Relaxed structures: Fm-3m Au(110) on Pnma LaRhO3(001)

4 cells of Au(110) on 1 of LaRhO3(001), with [1-10] along [100]; the film is strained by −1.6% and −4.2% in the plane and +5.0% along its normal. The learned potential PET-MAD placed the film on the substrate, for up to three pairs of terminations. DFT then relaxed up to 6 Å on each side of the interface, with the rest of the substrate held and the rest of the film rigid, and the same atoms of each slab alone.

The interface (Au32La16O48Rh16), relaxed in r2SCAN+rVV10:
112
Lattice="5.7208 0 0 0 7.8813 0 0 0 48" pbc="T T F"
O 0.982 4.111 7.238
O 0.984 7.739 7.235
O 2.727 1.978 7.752
La 5.539 5.925 8.037
La 0.284 1.984 8.054
Rh 2.677 0.033 8.253
Rh 2.677 3.927 8.256
O 3.069 5.92 8.454
O 4.553 0.377 9.206
O 4.543 3.576 9.21
O 1.717 3.548 9.944
O 1.75 0.349 9.968
O 0.168 5.913 10.332
La 3.262 1.971 10.805
Rh 5.713 0.002 10.883
Rh 5.709 3.942 10.884
La 2.562 5.909 10.93
O 5.594 1.973 11.448
O 3.999 4.339 11.977
O 4.007 7.477 11.98
O 1.146 4.331 12.576
O 1.146 7.491 12.576
O 2.73 1.97 13.117
La 5.374 5.911 13.571
Rh 2.86 0 13.653
La 0.347 1.97 13.736
Rh 2.86 3.941 13.653
O 2.991 5.911 14.19
O 4.575 0.39 14.731
O 4.575 3.55 14.731
O 1.715 0.39 15.333
O 1.715 3.55 15.333
O 0.131 5.911 15.873
La 3.208 1.97 16.328
Rh 0 0 16.41
Rh 0 3.941 16.41
La 2.513 5.911 16.493
O 5.59 1.97 16.947
O 4.006 4.331 17.488
O 4.006 7.491 17.488
O 1.146 4.331 18.09
O 1.146 7.491 18.09
O 2.73 1.97 18.63
La 5.374 5.911 19.084
Rh 2.86 0 19.167
La 0.347 1.97 19.25
Rh 2.86 3.941 19.167
O 2.991 5.911 19.704
O 4.575 0.39 20.245
O 4.575 3.55 20.245
O 1.715 0.39 20.846
O 1.715 3.55 20.846
O 0.131 5.911 21.387
La 3.208 1.97 21.841
Rh 0 0 21.924
Rh 0 3.941 21.924
La 2.513 5.911 22.007
O 5.59 1.97 22.461
O 4.006 4.331 23.002
O 4.006 7.491 23.002
O 1.154 4.324 23.587
O 1.155 7.499 23.586
O 2.742 1.972 24.166
La 5.422 5.912 24.632
Rh 2.893 3.947 24.666
Rh 2.893 7.878 24.665
La 0.358 1.972 24.823
O 3 5.913 25.191
O 4.605 0.296 25.663
O 4.605 3.648 25.663
O 1.814 0.326 26.398
O 1.814 3.621 26.398
O 0.227 5.914 27.008
La 3.228 1.973 27.387
O 5.578 1.973 27.489
Rh 0.075 3.959 27.488
La 2.632 5.915 27.487
Rh 0.075 7.87 27.488
O 4.019 4.173 28.31
O 4.02 7.655 28.311
Au 1.153 0.028 29.927
Au 1.152 3.929 29.927
Au 4.021 0.037 30.388
Au 4.021 3.925 30.389
Au 2.517 1.98 31.63
Au 2.522 5.921 31.604
Au 5.495 5.921 31.634
Au 5.49 1.98 31.67
Au 1.159 0.008 33.151
Au 4.011 0.004 33.171
Au 1.159 3.954 33.151
Au 4.011 3.958 33.171
Au 2.585 1.981 34.687
Au 5.45 1.981 34.689
Au 2.583 5.922 34.683
Au 5.45 5.922 34.685
Au 1.155 0.011 36.2
Au 4.015 0.011 36.2
Au 1.155 3.951 36.2
Au 4.015 3.951 36.2
Au 2.59 1.981 37.719
Au 5.45 1.981 37.719
Au 2.59 5.921 37.719
Au 5.45 5.921 37.719
Au 1.159 0.009 39.321
Au 4.02 0.009 39.321
Au 1.159 3.95 39.321
Au 4.02 3.95 39.321
Au 2.592 1.98 40.727
Au 5.452 1.98 40.727
Au 2.592 5.921 40.727
Au 5.452 5.921 40.727

The strained slab of Fm-3m Au(110) alone (Au32), relaxed in r2SCAN+rVV10:
32
Lattice="5.7208 0 0 0 7.8813 0 0 0 24" pbc="T T F"
Au 1.167 0.013 6.702
Au 4.027 0.014 6.701
Au 1.167 3.954 6.701
Au 4.027 3.953 6.699
Au 2.594 1.984 8.106
Au 5.455 1.983 8.107
Au 2.594 5.923 8.106
Au 5.454 5.923 8.107
Au 1.162 0.013 9.708
Au 4.022 0.013 9.707
Au 1.161 3.954 9.708
Au 4.022 3.954 9.707
Au 2.591 1.983 11.227
Au 5.451 1.983 11.227
Au 2.591 5.924 11.227
Au 5.451 5.924 11.227
Au 1.159 0.013 12.775
Au 4.019 0.013 12.775
Au 1.159 3.954 12.775
Au 4.019 3.954 12.775
Au 2.593 1.983 14.293
Au 5.454 1.983 14.293
Au 2.593 5.924 14.293
Au 5.454 5.924 14.293
Au 1.163 0.011 15.895
Au 4.024 0.011 15.895
Au 1.163 3.952 15.895
Au 4.024 3.952 15.895
Au 2.596 1.983 17.301
Au 5.456 1.983 17.301
Au 2.596 5.923 17.301
Au 5.456 5.923 17.301
